Relaxed structures from a DFT study of Na on Ga's site at the threading mixed (a+c) dislocation in GaN (P63mc)

They can include metastable forms and reference structures, such as a clean host or a free molecule. Learned potentials proposed many of the starting structures, and made any amorphous part.

The defect in the perfect supercell (Ga335N336Na, charge -2), relaxed in r2SCAN:
672
Lattice="17.5099 -19.2996 0 20.6935 19.2996 0 0 0 10.3674" pbc="T T T"
Ga 19.101 -3.677 -0.001
Ga 22.285 -3.676 -0.001
Ga 14.326 -0.919 -0.001
Ga 17.509 -0.92 0
Ga 20.693 -0.919 0
Ga 23.876 -0.919 0
Ga 12.737 1.838 -0.001
Ga 15.918 1.838 0
Ga 19.101 1.838 0.001
Ga 22.283 1.838 0
Ga 25.465 1.839 -0.001
Ga 14.326 4.595 0
Ga 17.509 4.595 0.001
Ga 20.693 4.595 0
Ga 23.876 4.595 0
Ga 12.733 7.351 -0.001
Ga 15.917 7.351 0
Ga 19.101 7.352 0
Ga 22.284 7.352 -0.001
N 15.911 -14.691 1.937
N 19.106 -14.691 1.937
N 22.294 -14.698 1.94
N 11.136 -11.943 1.948
N 14.315 -11.935 1.947
N 17.509 -11.939 1.938
N 20.703 -11.934 1.947
N 23.883 -11.942 1.948
N 12.729 -9.183 1.95
N 15.916 -9.185 1.948
N 19.103 -9.184 1.948
N 6.369 -3.679 1.947
N 31.833 -3.679 1.948
N 1.598 -0.929 1.936
N 4.78 -0.922 1.937
N 7.963 -0.918 1.947
N 30.239 -0.919 1.948
N 33.421 -0.922 1.938
N 36.603 -0.929 1.937
N 3.196 1.838 1.936
N 6.382 1.842 1.947
N 31.82 1.841 1.947
N 35.005 1.837 1.937
N 7.966 4.599 1.948
N 30.236 4.598 1.948
N 33.418 4.601 1.94
N 19.1 12.858 1.948
N 22.285 12.859 1.948
N 25.47 12.859 1.95
N 17.504 15.609 1.947
N 20.692 15.613 1.94
N 23.881 15.609 1.947
N 9.547 -9.188 1.95
N 22.29 -9.182 1.95
N 25.472 -9.187 1.951
N 7.958 -6.434 1.95
N 11.14 -6.429 1.951
N 14.325 -6.43 1.951
N 17.51 -6.43 1.951
N 20.694 -6.429 1.951
N 23.879 -6.429 1.952
N 27.061 -6.432 1.952
N 30.243 -6.435 1.951
N 9.551 -3.675 1.95
N 12.735 -3.674 1.952
N 15.918 -3.674 1.952
N 19.101 -3.674 1.953
N 22.285 -3.674 1.953
N 25.468 -3.674 1.952
N 28.65 -3.676 1.951
N 11.145 -0.918 1.951
N 14.327 -0.918 1.953
N 17.51 -0.918 1.954
N 20.692 -0.918 1.954
N 23.875 -0.918 1.953
N 27.057 -0.918 1.952
N 9.559 1.84 1.95
N 12.739 1.839 1.953
N 15.92 1.838 1.954
N 19.101 1.838 1.954
N 22.282 1.838 1.954
N 25.463 1.838 1.953
N 28.643 1.839 1.95
N 11.147 4.596 1.952
N 14.328 4.595 1.953
N 17.51 4.594 1.954
N 20.692 4.594 1.954
N 23.874 4.594 1.953
N 27.055 4.596 1.951
N 15.918 7.35 1.953
N 19.101 7.349 1.953
N 22.283 7.349 1.953
N 9.555 7.355 1.951
N 12.736 7.351 1.953
N 25.466 7.351 1.952
N 28.648 7.353 1.95
N 11.144 10.11 1.952
N 14.325 10.105 1.952
N 17.509 10.104 1.952
N 20.692 10.104 1.951
N 23.876 10.105 1.951
N 27.059 10.106 1.951
N 15.914 12.858 1.95
N 17.508 -17.46 2.15
Ga 14.335 -15.628 2.563
Ga 17.509 -15.642 2.58
Ga 20.682 -15.628 2.563
Ga 12.735 -12.869 2.583
Ga 15.917 -12.871 2.573
Ga 19.101 -12.871 2.573
Ga 22.283 -12.869 2.583
Ga 11.142 -10.11 2.587
Ga 14.324 -10.109 2.587
Ga 17.509 -10.116 2.583
Ga 20.694 -10.109 2.587
Ga 23.876 -10.11 2.588
Ga 27.06 -10.109 2.59
Ga 9.549 -7.351 2.589
Ga 12.732 -7.351 2.589
Ga 15.917 -7.355 2.588
Ga 19.101 -7.355 2.588
Ga 22.286 -7.351 2.59
Ga 25.469 -7.351 2.59
Ga 28.653 -7.351 2.59
Ga 4.773 -4.596 2.587
Ga 7.955 -4.593 2.587
Ga 11.139 -4.593 2.59
Ga 14.324 -4.596 2.59
Ga 17.509 -4.597 2.591
Ga 20.693 -4.596 2.591
Ga 23.878 -4.594 2.591
Ga 27.062 -4.594 2.59
Ga 30.247 -4.593 2.588
Ga 3.178 -1.835 2.572
Ga 6.36 -1.834 2.582
Ga 9.546 -1.836 2.588
Ga 12.732 -1.838 2.591
Ga 15.917 -1.839 2.592
Ga 19.101 -1.839 2.592
Ga 22.285 -1.838 2.592
Ga 25.47 -1.837 2.591
Ga 28.655 -1.836 2.588
Ga 31.842 -1.834 2.583
Ga 35.024 -1.835 2.573
Ga 1.573 0.93 2.579
Ga 4.769 0.923 2.572
Ga 7.958 0.921 2.587
Ga 11.142 0.92 2.59
Ga 14.326 0.919 2.592
Ga 17.509 0.918 2.592
Ga 20.693 0.919 2.593
Ga 23.876 0.919 2.592
Ga 27.06 0.92 2.59
Ga 30.244 0.921 2.587
Ga 33.432 0.922 2.573
Ga 36.627 0.93 2.58
Ga 6.362 3.677 2.583
Ga 9.548 3.677 2.588
Ga 12.733 3.676 2.591
Ga 15.917 3.676 2.592
Ga 19.101 3.676 2.592
Ga 22.285 3.676 2.592
Ga 25.469 3.677 2.591
Ga 28.653 3.677 2.588
Ga 31.84 3.677 2.583
Ga 7.957 6.433 2.588
Ga 11.141 6.433 2.59
Ga 14.325 6.433 2.592
Ga 17.509 6.433 2.592
Ga 20.693 6.433 2.592
Ga 23.876 6.433 2.591
Ga 27.06 6.433 2.59
Ga 30.245 6.433 2.587
Ga 12.734 9.19 2.591
Ga 15.918 9.19 2.591
Ga 19.101 9.191 2.59
Ga 22.285 9.191 2.59
Ga 25.468 9.19 2.59
Ga 28.652 9.19 2.589
Ga 14.326 11.947 2.59
Ga 17.51 11.948 2.588
Ga 20.693 11.949 2.587
Ga 23.875 11.948 2.588
Ga 27.06 11.947 2.589
Ga 15.919 14.704 2.587
Ga 19.103 14.708 2.583
Ga 22.282 14.708 2.583
Ga 20.692 17.474 2.563
N 14.318 -15.619 4.518
N 20.7 -15.618 4.518
N 12.729 -12.862 4.536
N 15.913 -12.85 4.527
N 22.289 -12.861 4.537
N 19.106 -12.85 4.527
N 11.139 -10.106 4.541
N 14.322 -10.1 4.54
N 17.509 -10.103 4.537
N 20.697 -10.099 4.54
N 23.88 -10.105 4.541
N 27.062 -10.108 4.543
N 9.55 -7.351 4.542
N 28.652 -7.352 4.544
N 12.732 -7.347 4.542
N 15.917 -7.347 4.542
N 19.102 -7.347 4.542
N 22.287 -7.346 4.543
N 25.469 -7.35 4.544
N 4.779 -4.602 4.539
N 7.96 -4.596 4.541
N 11.143 -4.593 4.543
N 14.326 -4.592 4.544
N 17.51 -4.592 4.544
N 20.693 -4.592 4.544
N 23.877 -4.592 4.544
N 27.059 -4.595 4.544
N 30.241 -4.597 4.542
N 3.193 -1.849 4.527
N 6.371 -1.84 4.537
N 9.553 -1.837 4.541
N 12.736 -1.837 4.544
N 15.918 -1.837 4.545
N 19.101 -1.837 4.545
N 22.284 -1.837 4.545
N 25.466 -1.837 4.544
N 28.648 -1.839 4.542
N 31.831 -1.841 4.538
N 35.008 -1.85 4.527
N 4.79 0.916 4.527
N 7.967 0.919 4.54
N 11.147 0.919 4.543
N 14.328 0.919 4.545
N 17.51 0.919 4.546
N 20.692 0.919 4.546
N 23.874 0.919 4.545
N 27.055 0.919 4.543
N 30.234 0.918 4.54
N 33.412 0.916 4.527
N 6.372 3.679 4.537
N 9.555 3.678 4.542
N 12.736 3.676 4.544
N 15.919 3.676 4.545
N 19.101 3.675 4.546
N 22.283 3.675 4.545
N 25.465 3.676 4.544
N 28.647 3.677 4.542
N 31.829 3.678 4.537
N 7.962 6.436 4.541
N 11.144 6.434 4.543
N 14.327 6.432 4.545
N 17.509 6.431 4.545
N 20.692 6.431 4.545
N 23.875 6.432 4.544
N 27.058 6.433 4.543
N 30.24 6.435 4.541
N 12.734 9.189 4.544
N 15.917 9.188 4.544
N 19.1 9.187 4.544
N 22.284 9.187 4.543
N 25.467 9.188 4.543
N 28.651 9.19 4.542
N 14.323 11.943 4.543
N 17.508 11.943 4.542
N 20.692 11.943 4.541
N 23.877 11.943 4.541
N 27.061 11.944 4.542
N 15.912 14.697 4.54
N 19.099 14.698 4.537
N 22.285 14.698 4.536
N 20.692 17.453 4.518
N 17.509 -15.592 4.555
N 1.617 0.905 4.555
N 36.584 0.904 4.555
Ga 17.509 -17.461 5.148
Ga 15.914 -14.701 5.167
Ga 19.103 -14.701 5.167
Ga 22.277 -14.708 5.173
Ga 17.509 -11.954 5.174
Ga 11.145 -11.949 5.178
Ga 14.328 -11.948 5.175
Ga 20.69 -11.948 5.175
Ga 23.873 -11.949 5.179
Ga 9.551 -9.19 5.181
Ga 12.733 -9.19 5.18
Ga 15.918 -9.193 5.178
Ga 19.1 -9.193 5.178
Ga 22.285 -9.19 5.18
Ga 25.468 -9.19 5.181
Ga 7.957 -6.432 5.18
Ga 11.141 -6.432 5.181
Ga 14.325 -6.434 5.181
Ga 17.509 -6.435 5.181
Ga 20.692 -6.434 5.182
Ga 23.877 -6.432 5.182
Ga 27.061 -6.432 5.182
Ga 30.245 -6.432 5.181
Ga 6.363 -3.673 5.178
Ga 9.547 -3.674 5.18
Ga 12.732 -3.676 5.182
Ga 15.917 -3.677 5.183
Ga 19.101 -3.677 5.183
Ga 22.285 -3.676 5.183
Ga 25.47 -3.675 5.183
Ga 28.654 -3.674 5.181
Ga 31.838 -3.673 5.178
Ga 1.592 -0.922 5.167
Ga 4.768 -0.915 5.174
Ga 7.954 -0.917 5.178
Ga 11.14 -0.919 5.181
Ga 14.325 -0.919 5.183
Ga 17.509 -0.92 5.184
Ga 20.693 -0.92 5.184
Ga 23.877 -0.919 5.184
Ga 27.062 -0.918 5.182
Ga 30.248 -0.918 5.179
Ga 33.434 -0.915 5.174
Ga 36.61 -0.922 5.167
Ga 3.186 1.84 5.167
Ga 6.363 1.837 5.175
Ga 9.549 1.838 5.18
Ga 12.733 1.838 5.183
Ga 15.917 1.838 5.184
Ga 19.101 1.838 5.184
Ga 22.285 1.838 5.184
Ga 25.468 1.838 5.183
Ga 28.653 1.839 5.181
Ga 31.838 1.837 5.175
Ga 35.015 1.84 5.167
Ga 7.954 4.594 5.179
Ga 11.14 4.595 5.182
Ga 14.325 4.595 5.184
Ga 17.509 4.595 5.184
Ga 20.693 4.595 5.184
Ga 23.877 4.595 5.183
Ga 27.062 4.595 5.182
Ga 30.248 4.594 5.179
Ga 33.435 4.592 5.173
Ga 9.548 7.352 5.181
Ga 12.733 7.352 5.183
Ga 15.917 7.353 5.183
Ga 19.101 7.353 5.183
Ga 22.285 7.353 5.183
Ga 25.469 7.353 5.182
Ga 28.654 7.351 5.181
Ga 11.142 10.11 5.182
Ga 14.325 10.109 5.182
Ga 17.509 10.111 5.182
Ga 20.693 10.111 5.181
Ga 23.876 10.111 5.181
Ga 27.061 10.109 5.181
Ga 15.918 12.867 5.18
Ga 19.102 12.871 5.179
Ga 22.284 12.871 5.178
Ga 25.468 12.867 5.18
Ga 17.509 15.627 5.175
Ga 20.693 15.633 5.173
Ga 23.876 15.627 5.175
N 17.509 -17.461 7.12
N 15.892 -14.688 7.103
N 19.126 -14.688 7.103
N 22.296 -14.697 7.125
N 11.136 -11.942 7.131
N 14.319 -11.937 7.126
N 17.509 -11.945 7.128
N 20.7 -11.936 7.126
N 23.883 -11.941 7.131
N 9.547 -9.188 7.134
N 12.729 -9.183 7.132
N 15.917 -9.186 7.131
N 19.102 -9.185 7.132
N 22.29 -9.183 7.133
N 25.472 -9.186 7.135
N 7.958 -6.433 7.134
N 11.14 -6.43 7.134
N 14.325 -6.43 7.134
N 17.509 -6.43 7.134
N 20.694 -6.43 7.135
N 23.879 -6.429 7.135
N 27.061 -6.432 7.135
N 30.243 -6.434 7.135
N 6.368 -3.678 7.131
N 9.551 -3.675 7.133
N 12.735 -3.674 7.135
N 15.918 -3.674 7.136
N 19.101 -3.674 7.136
N 22.285 -3.674 7.136
N 25.468 -3.674 7.136
N 28.651 -3.676 7.134
N 31.833 -3.678 7.132
N 1.592 -0.947 7.103
N 4.776 -0.919 7.127
N 7.962 -0.919 7.131
N 11.145 -0.918 7.135
N 14.327 -0.918 7.136
N 17.51 -0.918 7.137
N 20.692 -0.918 7.137
N 23.875 -0.918 7.137
N 27.058 -0.919 7.135
N 30.24 -0.92 7.132
N 33.426 -0.919 7.128
N 36.61 -0.948 7.103
N 6.378 1.84 7.126
N 9.558 1.84 7.133
N 12.738 1.839 7.136
N 15.919 1.838 7.137
N 19.101 1.838 7.138
N 22.282 1.838 7.137
N 25.463 1.838 7.136
N 28.644 1.839 7.133
N 31.823 1.839 7.126
N 3.208 1.853 7.103
N 34.993 1.853 7.103
N 7.966 4.599 7.131
N 11.147 4.596 7.135
N 14.328 4.595 7.137
N 17.51 4.594 7.137
N 20.692 4.594 7.137
N 23.874 4.594 7.136
N 27.055 4.595 7.135
N 30.236 4.598 7.131
N 33.416 4.602 7.125
N 15.918 7.35 7.136
N 19.101 7.349 7.136
N 22.283 7.349 7.136
N 9.555 7.355 7.134
N 12.736 7.351 7.136
N 25.466 7.351 7.135
N 28.648 7.353 7.134
N 11.144 10.11 7.135
N 14.325 10.106 7.135
N 17.508 10.104 7.135
N 20.692 10.104 7.134
N 23.876 10.105 7.134
N 27.059 10.107 7.134
N 15.915 12.859 7.133
N 19.099 12.858 7.131
N 22.285 12.858 7.131
N 25.47 12.86 7.132
N 17.504 15.613 7.126
N 20.692 15.61 7.125
N 23.881 15.613 7.126
Ga 14.33 -15.626 7.765
Ga 17.509 -15.606 7.765
Ga 20.688 -15.625 7.764
Ga 12.736 -12.867 7.767
Ga 15.915 -12.875 7.775
Ga 19.103 -12.875 7.775
Ga 22.282 -12.867 7.767
Ga 11.142 -10.109 7.771
Ga 14.324 -10.11 7.77
Ga 17.509 -10.117 7.77
Ga 20.694 -10.11 7.77
Ga 23.876 -10.109 7.772
Ga 27.06 -10.109 7.773
Ga 9.549 -7.351 7.772
Ga 12.732 -7.351 7.772
Ga 15.917 -7.355 7.772
Ga 19.101 -7.355 7.773
Ga 22.286 -7.351 7.773
Ga 25.469 -7.351 7.774
Ga 28.653 -7.351 7.774
Ga 4.772 -4.595 7.77
Ga 7.955 -4.592 7.772
Ga 11.139 -4.593 7.773
Ga 14.325 -4.596 7.774
Ga 17.509 -4.597 7.774
Ga 20.693 -4.596 7.775
Ga 23.878 -4.594 7.775
Ga 27.062 -4.593 7.774
Ga 30.247 -4.592 7.773
Ga 3.173 -1.835 7.775
Ga 6.358 -1.833 7.769
Ga 9.546 -1.836 7.772
Ga 12.732 -1.838 7.774
Ga 15.917 -1.839 7.775
Ga 19.101 -1.839 7.776
Ga 22.285 -1.838 7.776
Ga 25.47 -1.837 7.775
Ga 28.656 -1.836 7.773
Ga 31.843 -1.833 7.77
Ga 35.028 -1.835 7.775
Ga 1.606 0.911 7.764
Ga 4.767 0.926 7.775
Ga 7.957 0.922 7.77
Ga 11.142 0.92 7.773
Ga 14.326 0.919 7.775
Ga 17.509 0.918 7.776
Ga 20.693 0.919 7.776
Ga 23.876 0.919 7.775
Ga 27.06 0.92 7.774
Ga 30.245 0.922 7.77
Ga 33.435 0.926 7.775
Ga 36.596 0.911 7.765
Ga 6.364 3.676 7.767
Ga 9.549 3.676 7.772
Ga 12.733 3.676 7.775
Ga 15.917 3.676 7.776
Ga 19.101 3.676 7.776
Ga 22.285 3.676 7.776
Ga 25.468 3.676 7.774
Ga 28.653 3.677 7.772
Ga 31.838 3.675 7.767
Ga 7.957 6.433 7.771
Ga 11.141 6.433 7.774
Ga 14.325 6.433 7.775
Ga 17.509 6.433 7.775
Ga 20.693 6.433 7.775
Ga 23.876 6.433 7.775
Ga 27.061 6.433 7.773
Ga 30.245 6.433 7.77
Ga 12.734 9.19 7.774
Ga 15.918 9.19 7.774
Ga 19.101 9.191 7.774
Ga 22.285 9.191 7.774
Ga 25.468 9.19 7.773
Ga 28.652 9.19 7.772
Ga 14.326 11.947 7.773
Ga 17.51 11.948 7.772
Ga 20.693 11.949 7.771
Ga 23.876 11.948 7.771
Ga 27.059 11.947 7.772
Ga 15.92 14.705 7.77
Ga 19.101 14.708 7.767
Ga 22.284 14.707 7.767
Ga 20.693 17.468 7.764
N 17.509 -15.365 9.622
N 1.813 0.791 9.621
N 36.388 0.791 9.622
N 14.314 -15.616 9.716
N 20.704 -15.616 9.716
N 12.722 -12.857 9.72
N 22.297 -12.856 9.72
N 15.885 -12.81 9.72
N 19.133 -12.81 9.72
N 11.137 -10.104 9.725
N 14.313 -10.084 9.722
N 17.509 -10.094 9.721
N 20.706 -10.084 9.722
N 23.882 -10.102 9.725
N 27.063 -10.107 9.727
N 9.55 -7.351 9.726
N 28.651 -7.353 9.727
N 12.73 -7.341 9.725
N 15.917 -7.344 9.725
N 19.103 -7.344 9.726
N 22.29 -7.341 9.726
N 25.47 -7.349 9.727
N 4.788 -4.617 9.722
N 7.963 -4.598 9.725
N 11.143 -4.591 9.726
N 14.326 -4.591 9.727
N 17.51 -4.591 9.728
N 20.694 -4.591 9.728
N 23.877 -4.59 9.728
N 27.058 -4.594 9.727
N 30.239 -4.599 9.726
N 3.214 -1.893 9.72
N 34.987 -1.894 9.72
N 6.378 -1.844 9.721
N 9.556 -1.838 9.725
N 12.737 -1.837 9.727
N 15.919 -1.836 9.729
N 19.101 -1.836 9.729
N 22.283 -1.836 9.729
N 25.465 -1.837 9.728
N 28.645 -1.84 9.726
N 31.823 -1.845 9.722
N 4.838 0.92 9.72
N 7.985 0.919 9.722
N 11.154 0.919 9.726
N 14.331 0.919 9.728
N 17.511 0.919 9.729
N 20.691 0.919 9.729
N 23.871 0.919 9.729
N 27.048 0.919 9.726
N 30.216 0.918 9.722
N 33.363 0.919 9.72
N 6.381 3.683 9.72
N 9.559 3.679 9.726
N 12.738 3.676 9.728
N 15.919 3.675 9.729
N 19.101 3.675 9.729
N 22.282 3.675 9.729
N 25.463 3.676 9.728
N 28.643 3.678 9.725
N 31.821 3.682 9.72
N 7.967 6.439 9.724
N 11.146 6.434 9.727
N 14.327 6.432 9.728
N 17.509 6.431 9.729
N 20.692 6.43 9.729
N 23.874 6.431 9.728
N 27.056 6.433 9.726
N 30.236 6.437 9.724
N 12.733 9.187 9.727
N 15.917 9.186 9.728
N 19.1 9.185 9.727
N 22.284 9.185 9.727
N 25.467 9.187 9.727
N 28.65 9.189 9.726
N 14.32 11.938 9.726
N 17.507 11.939 9.726
N 20.692 11.937 9.724
N 23.877 11.939 9.725
N 27.064 11.939 9.725
N 15.903 14.681 9.722
N 19.099 14.689 9.72
N 22.286 14.689 9.72
N 20.692 17.448 9.716
Na 17.509 -17.461 10.302
Ga 15.932 -14.688 10.338
Ga 19.086 -14.689 10.338
Ga 17.509 -11.953 10.347
Ga 1.611 -0.913 10.338
Ga 4.768 -0.915 10.346
Ga 33.434 -0.915 10.347
Ga 36.59 -0.913 10.338
Ga 3.188 1.818 10.338
Ga 35.013 1.818 10.338
Ga 22.279 -14.707 10.354
Ga 11.14 -11.947 10.361
Ga 14.313 -11.93 10.36
Ga 20.705 -11.93 10.36
Ga 23.878 -11.947 10.362
Ga 9.549 -9.19 10.364
Ga 12.728 -9.182 10.363
Ga 15.916 -9.191 10.36
Ga 19.102 -9.191 10.36
Ga 22.29 -9.182 10.364
Ga 25.47 -9.189 10.365
Ga 7.957 -6.433 10.364
Ga 11.139 -6.429 10.365
Ga 14.325 -6.433 10.364
Ga 17.509 -6.434 10.364
Ga 20.693 -6.433 10.365
Ga 23.879 -6.429 10.366
Ga 27.061 -6.432 10.366
Ga 30.244 -6.433 10.365
Ga 6.364 -3.675 10.36
Ga 9.548 -3.674 10.364
Ga 12.733 -3.675 10.365
Ga 15.917 -3.677 10.366
Ga 25.47 -3.674 10.366
Ga 28.653 -3.675 10.364
Ga 31.837 -3.676 10.361
Ga 7.957 -0.917 10.36
Ga 11.142 -0.918 10.365
Ga 27.061 -0.918 10.365
Ga 30.245 -0.917 10.361
Ga 6.387 1.841 10.36
Ga 9.559 1.839 10.364
Ga 28.643 1.839 10.364
Ga 31.815 1.841 10.361
Ga 7.959 4.597 10.362
Ga 11.143 4.596 10.366
Ga 27.059 4.596 10.365
Ga 30.244 4.597 10.362
Ga 33.433 4.593 10.354
Ga 9.551 7.353 10.365
Ga 25.468 7.352 10.366
Ga 28.651 7.352 10.364
Ga 11.142 10.11 10.366
Ga 14.324 10.106 10.366
Ga 17.509 10.108 10.366
Ga 20.693 10.108 10.365
Ga 23.876 10.108 10.365
Ga 27.061 10.106 10.365
Ga 15.914 12.858 10.364
Ga 19.102 12.865 10.362
Ga 22.283 12.865 10.362
Ga 25.472 12.859 10.363
Ga 17.501 15.605 10.361
Ga 20.692 15.63 10.354
Ga 23.884 15.605 10.36
